Relaxed surfaces of MnFeOs3 (Cmcm)

Miller indices refer to the conventional cell with roughly a = 2.7 Å, b = 22.9 Å, c = 4.3 Å. A slab's termination, or an adsorbate's site, needn't be the most stable one. Unless it was free, the lattice is the bulk crystal's, which may come from another functional.

A (001) slab with N added as an adsorbate (8 Fe, 8 Mn, 1 N and 24 Os atoms, net moment 0.5 μB), relaxed in r2SCAN with the first 20 atoms held:
41
Lattice="5.4868 0 0 -1.349 11.2981 0 0 0 20.7958" pbc="T T F"
Mn 0.003 1.441 5.778
Mn 2.746 1.441 5.778
Os 1.389 3.746 6.005
Os 4.132 3.746 6.005
Os 0.01 5.989 6.01
Os 2.754 5.989 6.01
Fe 1.394 8.24 5.972
Fe 4.138 8.24 5.972
Os 0.024 10.465 6.037
Os 2.767 10.465 6.037
Os 1.375 0.795 8.025
Os 4.118 0.795 8.025
Fe 0.01 3.037 8.071
Fe 2.753 3.037 8.071
Os 1.387 5.277 8.067
Os 4.131 5.277 8.067
Os 0.011 7.626 8.091
Os 2.754 7.626 8.091
Mn 1.394 9.875 8.116
Mn 4.138 9.875 8.116
Mn -0.003 1.436 10.172
Mn 2.742 1.422 10.176
Os 1.386 3.672 10.215
Os 4.123 3.678 10.224
Os 0.004 6.024 10.236
Os 2.75 6.021 10.231
Fe 1.386 8.277 10.228
Fe 4.132 8.255 10.207
Os 0.002 10.516 10.264
Os 2.782 10.515 10.267
Os 1.362 0.864 12.256
Os 4.123 0.867 12.256
Fe 0.001 3.068 12.335
Fe 2.743 3.066 12.344
Os 4.127 5.244 12.287
Os 1.382 5.311 12.283
Os 0.068 7.557 12.343
Os 2.691 7.559 12.341
Mn 1.391 9.938 12.439
Mn 4.136 9.962 12.557
N 4.122 8.288 13.396

A (001) slab with O added as an adsorbate (8 Fe, 8 Mn, 1 O and 24 Os atoms), relaxed in r2SCAN with the first 20 atoms held:
41
Lattice="5.4868 0 0 -1.349 11.2981 0 0 0 20.7958" pbc="T T F"
Mn 0.003 1.441 5.778
Mn 2.746 1.441 5.778
Os 1.389 3.746 6.005
Os 4.132 3.746 6.005
Os 0.01 5.989 6.01
Os 2.754 5.989 6.01
Fe 1.394 8.24 5.972
Fe 4.138 8.24 5.972
Os 0.024 10.465 6.037
Os 2.767 10.465 6.037
Os 1.375 0.795 8.025
Os 4.118 0.795 8.025
Fe 0.01 3.037 8.071
Fe 2.753 3.037 8.071
Os 1.387 5.277 8.067
Os 4.131 5.277 8.067
Os 0.011 7.626 8.091
Os 2.754 7.626 8.091
Mn 1.394 9.875 8.116
Mn 4.138 9.875 8.116
Mn 0.003 1.414 10.177
Mn 2.742 1.414 10.178
Os 1.383 3.674 10.212
Os 4.126 3.663 10.228
Os 0.005 6.026 10.221
Os 2.753 6.02 10.224
Fe 1.383 8.274 10.222
Fe 4.129 8.275 10.222
Os 2.765 10.515 10.234
Os 0.02 10.5 10.285
Os 1.372 0.91 12.228
Os 4.118 0.946 12.298
Fe 0 3.099 12.33
Fe 2.741 3.1 12.331
Os 1.378 5.343 12.284
Os 4.133 5.347 12.285
Os 0.009 7.589 12.274
Os 2.746 7.565 12.265
Mn 1.383 9.898 12.555
Mn 4.145 9.892 12.554
O 2.768 10.771 13.572

A (001) slab with O added as an adsorbate (8 Fe, 8 Mn, 1 O and 24 Os atoms, net moment 0.1 μB), relaxed in r2SCAN with the first 20 atoms held:
41
Lattice="5.4868 0 0 -1.349 11.2981 0 0 0 20.7958" pbc="T T F"
Mn 0.003 1.441 5.778
Mn 2.746 1.441 5.778
Os 1.389 3.746 6.005
Os 4.132 3.746 6.005
Os 0.01 5.989 6.01
Os 2.754 5.989 6.01
Fe 1.394 8.24 5.972
Fe 4.138 8.24 5.972
Os 0.024 10.465 6.037
Os 2.767 10.465 6.037
Os 1.375 0.795 8.025
Os 4.118 0.795 8.025
Fe 0.01 3.037 8.071
Fe 2.753 3.037 8.071
Os 1.387 5.277 8.067
Os 4.131 5.277 8.067
Os 0.011 7.626 8.091
Os 2.754 7.626 8.091
Mn 1.394 9.875 8.116
Mn 4.138 9.875 8.116
Mn 0 1.435 10.172
Mn 2.741 1.421 10.176
Os 1.386 3.67 10.211
Os 4.123 3.675 10.215
Os 0.004 6.024 10.238
Os 2.75 6.023 10.235
Fe 1.387 8.264 10.238
Fe 4.131 8.253 10.214
Os 0.002 10.513 10.263
Os 2.781 10.512 10.264
Os 1.359 0.844 12.256
Os 4.126 0.847 12.251
Fe 0.003 3.059 12.331
Fe 2.744 3.052 12.338
Os 4.127 5.247 12.284
Os 1.382 5.301 12.279
Os 0.084 7.536 12.355
Os 2.672 7.533 12.358
Mn 1.392 9.922 12.435
Mn 4.136 9.922 12.57
O 4.122 8.265 13.534

A (001) slab (8 Fe, 8 Mn and 24 Os atoms), relaxed in r2SCAN with the first 20 atoms held:
40
Lattice="5.4868 0 0 -1.349 11.2981 0 0 0 20.7958" pbc="T T F"
Mn 0.003 1.441 5.778
Mn 2.746 1.441 5.778
Os 1.389 3.746 6.005
Os 4.132 3.746 6.005
Os 0.01 5.989 6.01
Os 2.754 5.989 6.01
Fe 1.394 8.24 5.972
Fe 4.138 8.24 5.972
Os 0.024 10.465 6.037
Os 2.767 10.465 6.037
Os 1.375 0.795 8.025
Os 4.118 0.795 8.025
Fe 0.01 3.037 8.071
Fe 2.753 3.037 8.071
Os 1.387 5.277 8.067
Os 4.131 5.277 8.067
Os 0.011 7.626 8.091
Os 2.754 7.626 8.091
Mn 1.394 9.875 8.116
Mn 4.138 9.875 8.116
Mn 0.001 1.429 10.178
Mn 2.744 1.429 10.178
Os 1.383 3.678 10.209
Os 4.126 3.678 10.209
Os 0.008 6.025 10.228
Os 2.752 6.025 10.228
Fe 1.384 8.268 10.226
Fe 4.128 8.268 10.226
Os 0.02 10.51 10.268
Os 2.763 10.51 10.268
Os 1.371 0.845 12.258
Os 4.114 0.845 12.258
Fe 0.001 3.065 12.327
Fe 2.743 3.065 12.327
Os 1.385 5.32 12.287
Os 4.129 5.32 12.287
Os 0.006 7.56 12.29
Os 2.749 7.56 12.29
Mn 1.394 9.867 12.515
Mn 4.137 9.867 12.515
